Relaxed crystal structures

U3Ir3Sb4 (I-43d), relaxed in r2SCAN:
{"group": "I-43d", "cell": {"a": 9.683}, "sites": [["U", "12a", 0.375, 0, 0.25], ["Ir", "12b", 0.875, 0, 0.25], ["Sb", "16c", 0.0835, 0.0835, 0.0835]]}

U3Cu3Sn4 (I-43d), relaxed in r2SCAN:
{"group": "I-43d", "cell": {"a": 9.615}, "sites": [["U", "12a", 0.375, 0, 0.25], ["Cu", "12b", 0.875, 0, 0.25], ["Sn", "16c", 0.0812, 0.0812, 0.0812]]}

Li3U3Sb4 (I-43d), relaxed in r2SCAN:
{"group": "I-43d", "cell": {"a": 9.868}, "sites": [["U", "12a", 0.375, 0, 0.25], ["Li", "12b", 0.875, 0, 0.25], ["Sb", "16c", 0.0742, 0.0742, 0.0742]]}

U3Au3Sn4 (I-43d), relaxed in r2SCAN:
{"group": "I-43d", "cell": {"a": 9.988}, "sites": [["U", "12a", 0.375, 0, 0.25], ["Au", "12b", 0.875, 0, 0.25], ["Sn", "16c", 0.0879, 0.0879, 0.0879]]}

U3Ni3As4 (I-43d), relaxed in r2SCAN:
{"group": "I-43d", "cell": {"a": 8.982}, "sites": [["U", "12a", 0.375, 0, 0.25], ["Ni", "12b", 0.875, 0, 0.25], ["As", "16c", 0.0811, 0.0811, 0.0811]]}
